Relaxed structures from a DFT study of the etch step (*O)SiF3 + HF(g) → *OH + SiF4(g) (HF breaking the last Si-O back bond, with a neighbouring group of the surface as the proton's relay; once the site has reacted with 1 HF) on α-quartz SiO2(0001) with 9.7 geminal silanols per nm²

They can include metastable forms and reference structures, such as a clean host or a free molecule. Learned potentials proposed many of the starting structures, and made any amorphous part.

A slab (F4H28O82Si35), relaxed in r2SCAN+rVV10 with the first 56 atoms held:
149
Lattice="12.8783 0 0 -6.4392 11.153 0 0 0 25" pbc="T T F"
O 4.898 0.035 6
H 0.004 0.703 6.009
O 0.299 1.628 6
H 8.283 2.296 6.009
O 8.578 3.221 6
H 3.683 3.89 6.009
O 3.978 4.815 6
H -0.916 5.483 6.009
O -0.621 6.408 6
H 7.363 7.076 6.009
O 7.658 8.001 6
H 2.764 8.669 6.009
O 3.058 9.595 6
H -1.836 10.263 6.009
H 6.634 0.006 6.192
H 2.035 1.599 6.192
H 10.314 3.192 6.192
H 5.714 4.786 6.192
H 1.115 6.379 6.192
H -3.484 7.972 6.192
H 4.794 9.565 6.192
O 7.541 0.274 6.441
O 2.942 1.867 6.441
O -1.658 3.46 6.441
O 6.621 5.053 6.441
O 2.022 6.647 6.441
O -2.578 8.24 6.441
O 5.701 9.833 6.441
Si 4.106 0.968 7.098
Si -0.493 2.562 7.098
Si 7.786 4.155 7.098
Si 3.187 5.748 7.098
Si -1.413 7.341 7.098
Si 6.866 8.935 7.098
Si 2.267 10.528 7.098
O 9.677 0.513 7.697
O 5.077 2.107 7.697
O 0.478 3.7 7.697
O 8.757 5.293 7.697
O 4.157 6.887 7.697
O -0.442 8.48 7.697
O -5.042 10.073 7.697
O -0.869 1.538 8.291
O 7.41 3.131 8.291
O 2.81 4.724 8.291
O -1.789 6.317 8.291
O 6.49 7.911 8.291
O 1.891 9.504 8.291
O -2.709 11.097 8.291
Si 10.744 0.739 8.89
Si 6.144 2.333 8.89
Si 1.545 3.926 8.89
Si -3.054 5.519 8.89
Si 5.225 7.113 8.89
Si 0.625 8.706 8.89
Si -3.974 10.299 8.89
O 6.612 0.912 9.492
O 2.054 2.528 9.519
O 10.307 4.1 9.472
O 5.699 5.694 9.485
O 1.095 7.298 9.516
O -3.483 8.889 9.488
O 4.811 10.474 9.469
O 10.038 1.561 10.077
O 5.472 3.163 10.1
O 0.854 4.771 10.083
O 9.145 6.383 10.097
O 4.501 7.933 10.069
O -0.079 9.542 10.085
O -4.648 11.145 10.09
Si 4.445 9.432 10.647
Si 1.748 1.478 10.714
Si 9.986 3.058 10.663
Si 5.412 4.66 10.691
Si 0.835 6.251 10.721
Si -3.738 7.881 10.725
Si -0.137 11.032 10.695
O 2.96 9.705 11.209
O 0.268 1.716 11.313
O 8.504 3.287 11.255
O 3.952 4.836 11.35
O 4.848 0.112 11.359
O -0.594 6.464 11.44
O 7.738 8.216 11.462
O -1.798 3.27 11.825
O 6.54 4.916 11.822
O 1.981 6.463 11.843
O -2.571 8.097 11.821
O 5.5 9.584 11.849
O 7.397 0.091 11.865
O 2.843 1.665 11.902
Si -0.47 2.605 12.446
Si 7.857 4.204 12.414
Si 2.318 10.577 12.408
Si 4.155 0.979 12.534
Si 3.251 5.725 12.505
Si -1.327 7.382 12.548
Si 6.86 9.055 12.531
O 9.785 0.554 12.906
O 0.526 3.765 12.945
O 8.954 5.266 12.924
O 4.327 6.792 13.044
O 5.198 2.068 13.117
O -5.201 10.363 13.061
O -0.297 8.472 13.154
H -5.773 11.003 13.514
O -0.863 1.666 13.7
O 7.452 3.32 13.698
O 2.018 9.624 13.677
O 3.801 0.018 13.794
O 2.79 4.822 13.763
O -1.843 6.538 13.827
O 6.492 8.1 13.789
Si 10.739 0.805 14.202
Si 1.476 3.996 14.237
Si 6.268 2.402 14.292
Si -3.042 5.543 14.261
Si 5.26 7.192 14.301
Si 0.811 8.762 14.302
F -3.584 8.85 14.592
O 1.859 2.562 14.831
O 4.974 10.639 14.811
O 7.046 1.154 14.944
O -2.276 4.281 14.904
Si -3.373 10.379 14.948
O 5.932 5.871 14.999
O 1.52 7.47 14.953
H 10.209 3.405 15.11
H 1.091 6.599 15.129
H 4.539 9.819 15.1
H 6.729 0.249 15.157
H 6.892 5.929 15.171
H 8.914 1.524 15.264
O 9.872 1.708 15.256
O 0.664 4.98 15.274
H -4.102 7.182 15.31
H 3.384 7.796 15.337
H 5.51 4.231 15.362
H -0.283 4.772 15.356
O 8.824 6.22 15.358
O 4.333 8.024 15.35
O 0.168 9.753 15.432
O 5.508 3.251 15.469
H 2.418 2.441 15.621
F -4.662 10.986 15.578
H -0.661 9.56 15.884
F -2.36 10.27 16.168
H 4.421 2.61 16.271
F 3.682 2.12 16.678

A slab (F4H28O82Si35), relaxed in r2SCAN+rVV10 with the first 56 atoms held:
149
Lattice="12.8783 0 0 -6.4392 11.153 0 0 0 25" pbc="T T F"
O 4.898 0.035 6
H 0.004 0.703 6.009
O 0.299 1.628 6
H 8.283 2.296 6.009
O 8.578 3.221 6
H 3.683 3.89 6.009
O 3.978 4.815 6
H -0.916 5.483 6.009
O -0.621 6.408 6
H 7.363 7.076 6.009
O 7.658 8.001 6
H 2.764 8.669 6.009
O 3.058 9.595 6
H -1.836 10.263 6.009
H 6.634 0.006 6.192
H 2.035 1.599 6.192
H 10.314 3.192 6.192
H 5.714 4.786 6.192
H 1.115 6.379 6.192
H -3.484 7.972 6.192
H 4.794 9.565 6.192
O 7.541 0.274 6.441
O 2.942 1.867 6.441
O -1.658 3.46 6.441
O 6.621 5.053 6.441
O 2.022 6.647 6.441
O -2.578 8.24 6.441
O 5.701 9.833 6.441
Si 4.106 0.968 7.098
Si -0.493 2.562 7.098
Si 7.786 4.155 7.098
Si 3.187 5.748 7.098
Si -1.413 7.341 7.098
Si 6.866 8.935 7.098
Si 2.267 10.528 7.098
O 9.677 0.513 7.697
O 5.077 2.107 7.697
O 0.478 3.7 7.697
O 8.757 5.293 7.697
O 4.157 6.887 7.697
O -0.442 8.48 7.697
O -5.042 10.073 7.697
O -0.869 1.538 8.291
O 7.41 3.131 8.291
O 2.81 4.724 8.291
O -1.789 6.317 8.291
O 6.49 7.911 8.291
O 1.891 9.504 8.291
O -2.709 11.097 8.291
Si 10.744 0.739 8.89
Si 6.144 2.333 8.89
Si 1.545 3.926 8.89
Si -3.054 5.519 8.89
Si 5.225 7.113 8.89
Si 0.625 8.706 8.89
Si -3.974 10.299 8.89
O 6.622 0.912 9.479
O 2.057 2.532 9.53
O 10.316 4.1 9.469
O 5.686 5.693 9.492
O 1.098 7.304 9.532
O -3.484 8.885 9.477
O 4.804 10.473 9.464
O 10.021 1.562 10.069
O 5.479 3.162 10.105
O 0.85 4.774 10.08
O 9.147 6.38 10.097
O 4.492 7.932 10.065
O -0.072 9.549 10.085
O -4.642 11.146 10.092
Si 4.437 9.43 10.643
Si 1.756 1.475 10.719
Si 9.965 3.059 10.652
Si 5.416 4.658 10.702
Si 0.834 6.249 10.732
Si -3.736 7.88 10.717
Si -0.123 11.041 10.69
O 8.495 3.322 11.246
O 2.957 9.704 11.218
O 4.862 0.132 11.346
O 0.265 1.706 11.306
O 3.956 4.813 11.375
O 7.734 8.208 11.439
O -0.591 6.464 11.456
O -1.824 3.237 11.828
O 6.54 4.934 11.831
O -2.563 8.11 11.801
O 5.5 9.592 11.831
O 7.416 0.116 11.855
O 2.836 1.656 11.923
O 1.979 6.43 11.865
Si -0.488 2.593 12.424
Si 7.86 4.229 12.428
Si 2.327 10.593 12.411
Si 4.164 0.968 12.539
Si 3.254 5.7 12.529
Si 6.855 9.043 12.508
Si -1.331 7.399 12.553
O 9.825 0.553 12.902
O 0.507 3.763 12.91
O 8.953 5.29 12.947
O -5.214 10.372 13.013
O 4.316 6.758 13.093
O -0.292 8.496 13.135
O 5.184 2.054 13.155
H -5.827 10.996 13.43
O -0.81 1.66 13.718
O 7.461 3.307 13.68
O 2.009 9.664 13.691
O 2.771 4.773 13.783
O -1.848 6.574 13.836
O 6.471 8.116 13.763
O -2.64 11.128 13.769
Si 10.761 0.798 14.209
Si 1.394 4.068 14.216
Si 6.277 2.418 14.31
Si -3.018 5.539 14.282
Si 5.286 7.181 14.326
Si 0.796 8.795 14.299
F -3.676 8.807 14.491
O -2.105 4.273 14.767
O 5.014 10.646 14.822
O 7.079 1.166 14.942
O 1.517 7.499 14.939
Si -3.416 10.302 14.876
H 1.087 1.996 15.036
O 1.794 2.651 14.958
O 6.087 5.965 15.019
H 10.355 3.458 15.108
H 1.051 6.659 15.141
H 4.603 9.804 15.098
H 6.739 0.278 15.181
H -0.412 4.845 15.212
O 0.553 5.03 15.221
H 8.951 1.558 15.267
O 9.915 1.713 15.261
H 5.735 5.081 15.254
H 7.983 6.145 15.348
H 3.411 7.835 15.34
O 5.57 3.366 15.428
O 4.36 8.053 15.355
O 0.133 9.763 15.434
O 8.939 6.046 15.493
F -4.673 11.026 15.487
H -0.716 9.567 15.848
H 2.878 2.279 15.951
H 4.878 2.949 15.977
F -2.44 10.163 16.122
F 3.609 2.003 16.524

A slab (F4H28O82Si35), relaxed in r2SCAN+rVV10 with the first 56 atoms held:
149
Lattice="12.8783 0 0 -6.4392 11.153 0 0 0 25" pbc="T T F"
O 4.898 0.035 6
H 0.004 0.703 6.009
O 0.299 1.628 6
H 8.283 2.296 6.009
O 8.578 3.221 6
H 3.683 3.89 6.009
O 3.978 4.815 6
H -0.916 5.483 6.009
O -0.621 6.408 6
H 7.363 7.076 6.009
O 7.658 8.001 6
H 2.764 8.669 6.009
O 3.058 9.595 6
H -1.836 10.263 6.009
H 6.634 0.006 6.192
H 2.035 1.599 6.192
H 10.314 3.192 6.192
H 5.714 4.786 6.192
H 1.115 6.379 6.192
H -3.484 7.972 6.192
H 4.794 9.565 6.192
O 7.541 0.274 6.441
O 2.942 1.867 6.441
O -1.658 3.46 6.441
O 6.621 5.053 6.441
O 2.022 6.647 6.441
O -2.578 8.24 6.441
O 5.701 9.833 6.441
Si 4.106 0.968 7.098
Si -0.493 2.562 7.098
Si 7.786 4.155 7.098
Si 3.187 5.748 7.098
Si -1.413 7.341 7.098
Si 6.866 8.935 7.098
Si 2.267 10.528 7.098
O 9.677 0.513 7.697
O 5.077 2.107 7.697
O 0.478 3.7 7.697
O 8.757 5.293 7.697
O 4.157 6.887 7.697
O -0.442 8.48 7.697
O -5.042 10.073 7.697
O -0.869 1.538 8.291
O 7.41 3.131 8.291
O 2.81 4.724 8.291
O -1.789 6.317 8.291
O 6.49 7.911 8.291
O 1.891 9.504 8.291
O -2.709 11.097 8.291
Si 10.744 0.739 8.89
Si 6.144 2.333 8.89
Si 1.545 3.926 8.89
Si -3.054 5.519 8.89
Si 5.225 7.113 8.89
Si 0.625 8.706 8.89
Si -3.974 10.299 8.89
O 4.817 10.464 9.426
O 6.625 0.917 9.499
O 2.052 2.523 9.515
O 10.286 4.103 9.504
O 5.717 5.712 9.52
O 1.083 7.288 9.499
O -3.481 8.888 9.478
O 10.061 1.56 10.097
O 5.469 3.17 10.091
O 0.865 4.766 10.094
O 9.136 6.385 10.094
O 4.489 7.941 10.061
O -0.063 9.539 10.091
O -4.671 11.136 10.077
Si 4.446 9.446 10.62
Si 1.722 1.467 10.697
Si 9.994 3.055 10.7
Si 5.43 4.657 10.712
Si 0.839 6.254 10.717
Si -3.742 7.884 10.716
Si -0.143 11.029 10.69
O 2.967 9.764 11.179
O 4.815 0.088 11.294
O 0.239 1.712 11.282
O 8.527 3.244 11.341
O 3.967 4.848 11.362
O -0.582 6.446 11.454
O 7.741 8.24 11.457
O 2.002 6.503 11.812
O -2.557 8.097 11.789
O 5.505 9.637 11.807
O 7.366 0.083 11.894
O 2.793 1.62 11.906
O -1.773 3.276 11.854
O 6.549 4.856 11.866
Si 2.312 10.583 12.403
Si 4.115 0.915 12.491
Si -0.453 2.584 12.454
Si 7.841 4.134 12.507
Si 3.276 5.782 12.487
Si -1.336 7.376 12.545
Si 6.861 9.108 12.502
O 9.734 0.577 12.964
O 5.145 2.029 13.031
O 0.606 3.667 12.991
O 4.355 6.845 13.018
O -5.21 10.442 12.993
O 8.923 5.187 13.056
O -0.305 8.474 13.136
H -5.804 11.092 13.4
O 2.04 9.582 13.638
O -0.829 1.606 13.694
O -2.614 11.083 13.743
O 7.38 3.195 13.751
O 2.785 4.913 13.757
O -1.866 6.552 13.819
O 6.456 8.224 13.78
Si 10.742 0.796 14.224
Si 6.031 2.495 14.296
Si 1.532 4.039 14.266
Si -2.998 5.512 14.336
Si 5.282 7.252 14.292
Si 0.801 8.775 14.278
F -3.749 8.773 14.374
O -2.046 4.285 14.836
Si -3.407 10.235 14.827
O 4.93 10.633 14.862
O 2.271 2.772 14.968
O 6.096 6.039 14.977
O 1.467 7.486 14.983
H 4.516 9.781 15.104
H 6.545 0.348 15.151
H 10.442 3.451 15.166
O 5.194 3.585 15.168
H -0.344 4.743 15.228
H 5.669 5.177 15.17
H 1.03 6.625 15.155
O 6.435 1.311 15.337
O 9.976 1.772 15.299
O 0.621 4.926 15.286
H 3.372 7.808 15.32
O 4.312 8.061 15.334
H 9.022 1.676 15.397
H 4.29 3.326 15.411
H 8.03 6.192 15.389
O 0.18 9.834 15.358
F -4.6 10.995 15.509
H 1.825 2.169 15.569
O 8.975 6.039 15.553
H -0.661 9.636 15.794
F -2.402 9.953 16.028
H 5.122 1.35 16.464
F 4.252 1.454 16.819

A slab (F4H28O82Si35), relaxed in r2SCAN+rVV10 with the first 56 atoms held:
149
Lattice="12.8783 0 0 -6.4392 11.153 0 0 0 25" pbc="T T F"
O 4.898 0.035 6
H 0.004 0.703 6.009
O 0.299 1.628 6
H 8.283 2.296 6.009
O 8.578 3.221 6
H 3.683 3.89 6.009
O 3.978 4.815 6
H -0.916 5.483 6.009
O -0.621 6.408 6
H 7.363 7.076 6.009
O 7.658 8.001 6
H 2.764 8.669 6.009
O 3.058 9.595 6
H -1.836 10.263 6.009
H 6.634 0.006 6.192
H 2.035 1.599 6.192
H 10.314 3.192 6.192
H 5.714 4.786 6.192
H 1.115 6.379 6.192
H -3.484 7.972 6.192
H 4.794 9.565 6.192
O 7.541 0.274 6.441
O 2.942 1.867 6.441
O -1.658 3.46 6.441
O 6.621 5.053 6.441
O 2.022 6.647 6.441
O -2.578 8.24 6.441
O 5.701 9.833 6.441
Si 4.106 0.968 7.098
Si -0.493 2.562 7.098
Si 7.786 4.155 7.098
Si 3.187 5.748 7.098
Si -1.413 7.341 7.098
Si 6.866 8.935 7.098
Si 2.267 10.528 7.098
O 9.677 0.513 7.697
O 5.077 2.107 7.697
O 0.478 3.7 7.697
O 8.757 5.293 7.697
O 4.157 6.887 7.697
O -0.442 8.48 7.697
O -5.042 10.073 7.697
O -0.869 1.538 8.291
O 7.41 3.131 8.291
O 2.81 4.724 8.291
O -1.789 6.317 8.291
O 6.49 7.911 8.291
O 1.891 9.504 8.291
O -2.709 11.097 8.291
Si 10.744 0.739 8.89
Si 6.144 2.333 8.89
Si 1.545 3.926 8.89
Si -3.054 5.519 8.89
Si 5.225 7.113 8.89
Si 0.625 8.706 8.89
Si -3.974 10.299 8.89
O 6.62 0.912 9.487
O 2.066 2.526 9.505
O 10.292 4.106 9.5
O 5.714 5.698 9.483
O 1.08 7.287 9.501
O -3.487 8.888 9.486
O 4.801 10.47 9.462
O 10.052 1.569 10.086
O 5.48 3.165 10.103
O 0.85 4.759 10.088
O 9.14 6.384 10.094
O 4.498 7.934 10.069
O -0.066 9.54 10.09
O -4.651 11.14 10.087
Si 1.744 1.476 10.693
Si 9.999 3.059 10.699
Si 5.438 4.665 10.692
Si 0.815 6.246 10.709
Si -3.741 7.879 10.723
Si 4.446 9.434 10.65
Si -0.127 11.032 10.689
O 2.967 9.711 11.229
O 4.843 0.102 11.322
O 0.261 1.716 11.274
O 8.534 3.268 11.343
O 3.973 4.858 11.341
O -0.608 6.448 11.439
O 7.74 8.213 11.467
O -1.757 3.276 11.842
O 6.567 4.914 11.822
O 1.965 6.468 11.823
O -2.566 8.098 11.807
O 5.519 9.604 11.832
O 7.396 0.097 11.869
O 2.825 1.653 11.894
Si -0.444 2.574 12.449
Si 2.319 10.586 12.425
Si 4.13 0.935 12.503
Si 7.85 4.194 12.482
Si 3.265 5.777 12.465
Si -1.338 7.374 12.549
Si 6.857 9.048 12.533
O 9.78 0.56 12.937
O 0.619 3.659 12.986
O 8.944 5.239 13.027
O 4.308 6.881 12.981
O 5.157 2.03 13.105
O -0.3 8.473 13.129
O -5.207 10.367 13.068
H -5.81 11.019 13.462
O -0.812 1.584 13.667
O 7.358 3.314 13.743
O 2.836 4.883 13.749
O 1.999 9.637 13.692
O -2.673 11.113 13.743
O -1.84 6.542 13.831
O 6.468 8.116 13.79
Si 10.768 0.781 14.221
Si 1.545 4.049 14.246
Si 6.201 2.345 14.297
Si -2.971 5.487 14.322
Si 5.236 7.2 14.275
Si 0.783 8.772 14.295
F -3.691 8.755 14.448
O -2.037 4.244 14.802
Si -3.484 10.266 14.817
O 4.977 10.593 14.802
O 5.973 5.896 14.902
O 7.027 1.146 14.982
O 2.121 2.714 15
O 1.494 7.483 14.954
H 5.493 5.088 15.128
H 1.055 6.621 15.137
H 4.533 9.79 15.123
H 6.728 0.227 15.183
H 3.058 2.753 15.24
H 10.459 3.422 15.168
O 0.658 4.977 15.246
H 8.972 1.57 15.258
O 9.934 1.705 15.279
H -0.293 4.734 15.278
H 3.355 7.788 15.319
O 5.261 3.121 15.422
H 8.074 6.194 15.37
O 4.307 7.998 15.353
O 0.107 9.751 15.419
F -4.702 10.966 15.511
O 8.999 5.986 15.557
H -0.774 9.579 15.776
H 0.801 2.091 16.047
F -2.466 10.142 16.05
H 5.582 3.054 16.327
F -0.047 2.111 16.446

A slab (H28O82Si34), relaxed in r2SCAN+rVV10 with the first 56 atoms held:
144
Lattice="12.8783 0 0 -6.4392 11.153 0 0 0 25" pbc="T T F"
O 4.898 0.035 6
H 0.004 0.703 6.009
O 0.299 1.628 6
H 8.283 2.296 6.009
O 8.578 3.221 6
H 3.683 3.89 6.009
O 3.978 4.815 6
H -0.916 5.483 6.009
O -0.621 6.408 6
H 7.363 7.076 6.009
O 7.658 8.001 6
H 2.764 8.669 6.009
O 3.058 9.595 6
H -1.836 10.263 6.009
H 6.634 0.006 6.192
H 2.035 1.599 6.192
H 10.314 3.192 6.192
H 5.714 4.786 6.192
H 1.115 6.379 6.192
H -3.484 7.972 6.192
H 4.794 9.565 6.192
O 7.541 0.274 6.441
O 2.942 1.867 6.441
O -1.658 3.46 6.441
O 6.621 5.053 6.441
O 2.022 6.647 6.441
O -2.578 8.24 6.441
O 5.701 9.833 6.441
Si 4.106 0.968 7.098
Si -0.493 2.562 7.098
Si 7.786 4.155 7.098
Si 3.187 5.748 7.098
Si -1.413 7.341 7.098
Si 6.866 8.935 7.098
Si 2.267 10.528 7.098
O 9.677 0.513 7.697
O 5.077 2.107 7.697
O 0.478 3.7 7.697
O 8.757 5.293 7.697
O 4.157 6.887 7.697
O -0.442 8.48 7.697
O -5.042 10.073 7.697
O -0.869 1.538 8.291
O 7.41 3.131 8.291
O 2.81 4.724 8.291
O -1.789 6.317 8.291
O 6.49 7.911 8.291
O 1.891 9.504 8.291
O -2.709 11.097 8.291
Si 10.744 0.739 8.89
Si 6.144 2.333 8.89
Si 1.545 3.926 8.89
Si -3.054 5.519 8.89
Si 5.225 7.113 8.89
Si 0.625 8.706 8.89
Si -3.974 10.299 8.89
O 6.656 0.914 9.453
O 2.053 2.529 9.533
O 10.293 4.106 9.498
O 5.693 5.692 9.485
O 1.085 7.287 9.5
O -3.495 8.879 9.469
O 4.784 10.472 9.481
O 10.05 1.574 10.085
O 5.475 3.158 10.106
O 0.846 4.759 10.082
O 9.132 6.378 10.091
O 4.515 7.939 10.08
O -0.054 9.544 10.086
O -4.647 11.138 10.095
Si 1.76 1.471 10.726
Si 10.001 3.063 10.698
Si 5.421 4.658 10.696
Si 0.806 6.243 10.701
Si -3.756 7.875 10.705
Si 4.456 9.434 10.675
Si -0.101 11.046 10.661
O 4.864 0.135 11.253
O 0.285 1.701 11.344
O 2.986 9.679 11.297
O 8.543 3.282 11.354
O 3.961 4.847 11.363
O -0.644 6.424 11.387
O 7.722 8.201 11.445
O 7.428 0.124 11.836
O -1.748 3.278 11.833
O 6.554 4.915 11.818
O 1.946 6.459 11.829
O -2.591 8.112 11.795
O 5.547 9.629 11.841
O 2.852 1.621 11.919
Si 2.32 10.605 12.445
Si 4.171 0.887 12.505
Si -0.435 2.607 12.471
Si 7.849 4.218 12.479
Si 3.248 5.773 12.479
Si -1.335 7.387 12.488
Si 6.869 9.03 12.537
O 9.816 0.565 12.935
O 0.607 3.724 12.985
O 8.927 5.298 12.993
O 4.296 6.87 13.003
O -0.234 8.463 12.968
O 5.218 1.946 13.125
O -5.129 10.278 13.132
H -3.462 10.534 13.597
H -5.658 10.817 13.738
O -2.601 10.988 13.704
O -0.836 1.711 13.759
O 7.375 3.361 13.761
O 2.801 4.915 13.782
O -1.834 6.61 13.809
O 6.459 8.11 13.79
O 1.928 9.739 13.754
Si 10.754 0.841 14.235
Si 6.183 2.434 14.328
Si 1.495 4.111 14.279
Si -3.029 5.622 14.297
Si 5.217 7.214 14.297
Si 0.636 8.902 14.259
H -1.199 10.069 14.75
O -2.159 4.361 14.856
O 5.014 10.691 14.865
O 5.956 5.961 14.994
O 7.001 1.269 15.099
O 2.16 2.833 15.053
H 10.308 3.523 15.143
O 1.314 7.704 15.108
H 4.587 9.849 15.112
H -0.386 4.843 15.206
H 5.556 5.094 15.2
O -0.333 9.875 15.155
H 6.64 0.372 15.258
H 8.928 1.593 15.301
O 9.89 1.753 15.279
H 4.303 3.159 15.31
O 5.253 3.348 15.324
O 0.575 5.031 15.261
H 7.975 6.272 15.328
H 0.897 6.835 15.26
H 3.334 7.923 15.304
O 4.291 8.098 15.315
O 8.938 6.3 15.437
H 1.608 2.323 15.65

A slab (H28O82Si34), relaxed in r2SCAN+rVV10 with the first 56 atoms held:
144
Lattice="12.8783 0 0 -6.4392 11.153 0 0 0 25" pbc="T T F"
O 4.898 0.035 6
H 0.004 0.703 6.009
O 0.299 1.628 6
H 8.283 2.296 6.009
O 8.578 3.221 6
H 3.683 3.89 6.009
O 3.978 4.815 6
H -0.916 5.483 6.009
O -0.621 6.408 6
H 7.363 7.076 6.009
O 7.658 8.001 6
H 2.764 8.669 6.009
O 3.058 9.595 6
H -1.836 10.263 6.009
H 6.634 0.006 6.192
H 2.035 1.599 6.192
H 10.314 3.192 6.192
H 5.714 4.786 6.192
H 1.115 6.379 6.192
H -3.484 7.972 6.192
H 4.794 9.565 6.192
O 7.541 0.274 6.441
O 2.942 1.867 6.441
O -1.658 3.46 6.441
O 6.621 5.053 6.441
O 2.022 6.647 6.441
O -2.578 8.24 6.441
O 5.701 9.833 6.441
Si 4.106 0.968 7.098
Si -0.493 2.562 7.098
Si 7.786 4.155 7.098
Si 3.187 5.748 7.098
Si -1.413 7.341 7.098
Si 6.866 8.935 7.098
Si 2.267 10.528 7.098
O 9.677 0.513 7.697
O 5.077 2.107 7.697
O 0.478 3.7 7.697
O 8.757 5.293 7.697
O 4.157 6.887 7.697
O -0.442 8.48 7.697
O -5.042 10.073 7.697
O -0.869 1.538 8.291
O 7.41 3.131 8.291
O 2.81 4.724 8.291
O -1.789 6.317 8.291
O 6.49 7.911 8.291
O 1.891 9.504 8.291
O -2.709 11.097 8.291
Si 10.744 0.739 8.89
Si 6.144 2.333 8.89
Si 1.545 3.926 8.89
Si -3.054 5.519 8.89
Si 5.225 7.113 8.89
Si 0.625 8.706 8.89
Si -3.974 10.299 8.89
O 6.66 0.916 9.455
O 2.059 2.531 9.531
O 10.295 4.106 9.494
O 5.699 5.694 9.487
O 1.076 7.285 9.5
O -3.5 8.879 9.474
O 4.788 10.473 9.482
O 10.05 1.573 10.085
O 5.473 3.157 10.106
O 0.837 4.754 10.077
O 9.131 6.377 10.093
O 4.517 7.941 10.078
O -0.055 9.548 10.086
O -4.644 11.14 10.096
Si 1.759 1.474 10.724
Si 10.006 3.064 10.696
Si 5.415 4.658 10.694
Si 0.788 6.237 10.696
Si -3.761 7.874 10.709
Si 4.461 9.435 10.677
Si -0.097 11.049 10.663
O 4.875 0.155 11.266
O 0.284 1.707 11.336
O 8.541 3.282 11.342
O 3.95 4.854 11.345
O 2.99 9.682 11.294
O -0.666 6.414 11.375
O 7.72 8.196 11.458
O 7.428 0.122 11.842
O -1.748 3.282 11.831
O 6.541 4.9 11.829
O 1.921 6.454 11.827
O -2.595 8.112 11.799
O 5.551 9.626 11.846
O 2.851 1.627 11.919
Si 2.322 10.6 12.446
Si 4.166 0.897 12.513
Si -0.432 2.608 12.472
Si 7.843 4.202 12.474
Si 3.233 5.776 12.463
Si -1.346 7.371 12.487
Si 6.868 9.025 12.552
O 9.804 0.565 12.944
O 0.604 3.728 12.986
O 8.912 5.28 13.007
O 4.272 6.898 12.96
O -0.235 8.437 12.968
O 5.191 1.974 13.158
O -5.124 10.259 13.159
H -3.462 10.542 13.609
O -0.842 1.7 13.741
O 7.378 3.321 13.747
O 1.928 9.72 13.745
O -2.596 10.992 13.707
O 2.818 4.921 13.774
O -1.849 6.594 13.805
O 6.446 8.088 13.795
H -5.632 10.801 13.782
Si 10.766 0.827 14.233
Si 6.217 2.372 14.333
Si 1.518 4.087 14.274
Si -3.027 5.593 14.302
Si 5.177 7.213 14.268
Si 0.644 8.874 14.251
H -1.193 10.05 14.742
O 5.016 10.663 14.84
O -2.153 4.34 14.859
O 5.875 5.918 14.948
O 2.045 2.756 15.028
O 7.034 1.199 15.088
H 10.323 3.498 15.148
H 5.413 5.083 15.116
O 1.318 7.687 15.112
H 4.572 9.834 15.101
O -0.323 9.861 15.143
H 6.677 0.289 15.217
H 2.991 2.723 15.212
H -0.333 4.843 15.24
O 0.62 5.06 15.234
H 0.932 6.791 15.224
H 8.947 1.55 15.306
O 9.905 1.726 15.295
H 7.982 6.286 15.304
H 3.299 7.91 15.289
O 4.258 8.081 15.303
O 5.278 3.198 15.419
O 8.936 6.25 15.457
H 5.573 3.139 16.332
